Relaxed point defects in Hf2Co3Si4 (Pbcn)

Each is one defect in a periodic cell, named by the atoms that it adds and removes. Nearby atoms may have rearranged, and its site needn't be the most stable one. Unless it was free, the lattice is the bulk crystal's, which may come from another functional.

One Hf vacancy (Co24Hf15Si32), relaxed in r2SCAN:
71
Lattice="0 0 -13.5842 6.6814 -5.1576 13.5842 -6.6814 -5.1576 13.5842" pbc="T T T"
Si -0.101 -1.472 -7.727
Co -1.827 -2.606 -6.536
Hf 0.679 -1.189 -4.814
Si -1.692 -2.471 -4.246
Co 0.005 -3.737 -3.401
Si 1.686 -2.474 -2.532
Hf -2.664 -3.767 -1.969
Hf 4.013 -3.765 -1.975
Hf -0.68 -1.185 -1.952
Si -0.144 -3.695 -0.913
Co 1.819 -2.602 -0.242
Co -1.508 -5.131 0.259
Co 5.096 -5.141 0.251
Co -1.882 -2.553 0.256
Si 3.196 -4.034 0.939
Si -3.555 -4.034 0.998
Si 0.09 -1.404 0.956
Hf 0.657 -3.971 1.952
Si -1.652 -5.28 2.532
Si 5.066 -5.317 2.502
Si -1.705 -2.684 2.535
Co 3.409 -4.004 3.39
Co 0.004 -1.439 3.412
Co -3.272 -4.008 3.474
Si 1.662 -5.258 4.245
Si -5.029 -5.24 4.218
Si 1.71 -2.705 4.247
Hf 4.022 -6.559 4.818
Hf -2.655 -6.549 4.817
Hf -0.669 -3.978 4.822
Si -0.099 -6.623 5.857
Si -3.204 -4.043 5.879
Si 3.493 -4.042 5.856
Co -5.169 -5.13 6.539
Co 1.516 -5.124 6.538
Co 1.869 -2.547 6.535
Co -1.827 -7.767 7.036
Co -1.481 -5.195 7.044
Co 5.211 -5.19 7.024
Si -3.453 -6.275 7.726
Si 3.233 -6.268 7.725
Si 0.134 -3.696 7.725
Hf 0.679 -6.344 8.77
Hf -4.019 -3.766 8.77
Hf 2.664 -3.765 8.772
Si -1.694 -7.626 9.331
Si -1.647 -5.053 9.336
Si 5.035 -5.054 9.326
Co -0.004 -8.895 10.189
Co -3.358 -6.307 10.183
Co 3.327 -6.315 10.174
Si 1.684 -7.632 11.05
Si 1.641 -5.051 11.058
Si -5.046 -5.045 11.078
Hf -0.682 -6.352 11.631
Si 3.431 -6.281 12.638
Si -3.256 -6.25 12.645
Si -0.146 -8.854 12.719
Co 1.83 -7.766 13.339
Co 1.459 -5.195 13.348
Co -5.193 -5.163 13.373
Co -1.921 -7.683 13.805
Si 0.095 -6.741 14.536
Hf 2.647 -6.564 15.539
Hf -4.028 -6.527 15.539
Si -1.658 -7.814 16.057
Co 0.005 -6.595 16.985
Si 1.703 -7.874 17.816
Hf -0.644 -9.128 18.372
Co 1.867 -7.697 20.131
Si 0.136 -8.852 21.3

One Co vacancy (Co23Hf16Si32), relaxed in r2SCAN:
71
Lattice="0 0 -13.5842 6.6814 -5.1576 13.5842 -6.6814 -5.1576 13.5842" pbc="T T T"
Si -0.152 -1.456 -7.725
Co -1.874 -2.609 -6.55
Hf 0.67 -1.19 -4.806
Si -1.701 -2.476 -4.263
Co 0 -3.734 -3.396
Si 1.701 -2.476 -2.529
Hf -2.646 -3.775 -1.974
Hf 4.027 -3.767 -1.964
Hf -0.67 -1.19 -1.986
Si -0.099 -3.696 -0.93
Co 1.874 -2.609 -0.242
Co -1.438 -5.143 0.298
Co 5.224 -5.117 0.253
Co -1.821 -2.552 0.256
Si 0.152 -1.456 0.933
Si -3.411 -4.057 0.954
Si 3.263 -4.024 0.951
Hf 0.691 -3.942 1.958
Si 5.025 -5.273 2.538
Si -1.71 -2.655 2.547
Si -1.584 -5.245 2.627
Co -3.348 -3.987 3.398
Co 3.348 -3.987 3.394
Co 0 -1.417 3.396
Si 1.584 -5.245 4.165
Si 1.71 -2.655 4.245
Si -5.025 -5.273 4.254
Hf -2.664 -6.543 4.836
Hf 3.955 -6.545 4.805
Hf -0.691 -3.942 4.834
Si 3.411 -4.057 5.838
Si -3.263 -4.024 5.841
Si -0.187 -6.658 5.957
Co -5.224 -5.117 6.539
Co 1.438 -5.143 6.494
Co 1.821 -2.552 6.536
Co 5.151 -5.195 7.039
Co -1.917 -7.791 7.063
Co -1.544 -5.181 7.055
Si -3.498 -6.274 7.729
Si 3.186 -6.276 7.702
Si 0.099 -3.696 7.722
Hf 0.666 -6.343 8.773
Hf -4.027 -3.767 8.756
Hf 2.646 -3.775 8.766
Si -1.707 -7.638 9.342
Si -1.653 -5.05 9.334
Si 5.028 -5.05 9.327
Co 0 -8.892 10.188
Co -3.338 -6.315 10.198
Co 3.338 -6.315 10.179
Si 1.707 -7.638 11.035
Si -5.028 -5.05 11.049
Si 1.653 -5.05 11.042
Hf -0.666 -6.343 11.603
Si -0.087 -8.854 12.644
Si 3.498 -6.274 12.648
Si -3.186 -6.276 12.674
Co 1.917 -7.791 13.314
Co -5.151 -5.195 13.337
Co 1.544 -5.181 13.321
Co -1.799 -7.703 13.85
Si 0.187 -6.658 14.419
Hf 2.664 -6.543 15.54
Hf 0.697 -9.13 15.551
Hf -3.955 -6.545 15.571
Si -1.612 -7.831 16.181
Si 1.612 -7.831 17.78
Hf -0.697 -9.13 18.409
Co 1.799 -7.703 20.11
Si 0.087 -8.854 21.316

One Si vacancy (Co24Hf16Si31), relaxed in r2SCAN:
71
Lattice="0 0 -13.5842 6.6814 -5.1576 13.5842 -6.6814 -5.1576 13.5842" pbc="T T T"
Si -0.123 -1.46 -7.739
Co -1.85 -2.602 -6.55
Hf 0.666 -1.192 -4.866
Si -1.698 -2.471 -4.256
Co -0.013 -3.719 -3.384
Si 1.73 -2.516 -2.52
Hf -2.722 -3.77 -1.982
Hf 4.031 -3.792 -1.968
Hf -0.649 -1.176 -1.986
Si -0.124 -3.7 -0.95
Co 1.846 -2.619 -0.246
Co 5.196 -5.134 0.236
Co -1.845 -2.547 0.215
Co -1.477 -5.117 0.255
Si -3.459 -4.054 0.892
Si 3.224 -4.051 0.929
Si 0.127 -1.478 0.905
Hf 0.688 -3.975 1.984
Si -1.639 -5.269 2.54
Si 5.042 -5.262 2.529
Si -1.69 -2.688 2.514
Co -3.34 -4.002 3.378
Co 3.344 -3.999 3.393
Co 0.008 -1.428 3.381
Si -5.033 -5.264 4.243
Si 1.649 -5.265 4.261
Si 1.7 -2.685 4.257
Hf -2.659 -6.549 4.817
Hf 4.028 -6.544 4.796
Hf -0.68 -3.97 4.806
Si -3.216 -4.034 5.838
Si -0.131 -6.616 5.865
Si 3.47 -4.039 5.869
Co -5.189 -5.121 6.54
Co 1.491 -5.119 6.551
Co 1.852 -2.541 6.553
Co -1.848 -7.757 7.102
Co -1.507 -5.183 7.064
Co 5.193 -5.177 7.052
Si 3.218 -6.265 7.724
Si 0.116 -3.691 7.727
Si -3.47 -6.268 7.75
Hf -4.01 -3.748 8.706
Hf 0.635 -6.339 8.765
Hf 2.683 -3.778 8.78
Si 5.07 -5.067 9.348
Si -1.701 -7.628 9.418
Si -1.686 -5.035 9.354
Co 3.354 -6.315 10.199
Co 0.118 -9.032 10.276
Co -3.483 -6.167 10.27
Si 1.65 -7.575 11.042
Si 1.641 -5.054 11.033
Hf -0.699 -6.32 11.614
Si 3.459 -6.265 12.646
Si -0.12 -8.831 12.657
Si -3.221 -6.266 12.672
Co -5.212 -5.208 13.213
Co 1.858 -7.785 13.31
Co 1.484 -5.2 13.329
Co -1.839 -7.706 13.83
Si 0.126 -6.623 14.522
Hf 0.682 -9.14 15.525
Hf -4.016 -6.557 15.554
Hf 2.667 -6.554 15.558
Si -1.689 -7.845 16.118
Co 0.007 -6.59 16.98
Si 1.699 -7.847 17.83
Hf -0.678 -9.124 18.39
Co 1.846 -7.694 20.126
Si 0.124 -8.86 21.331
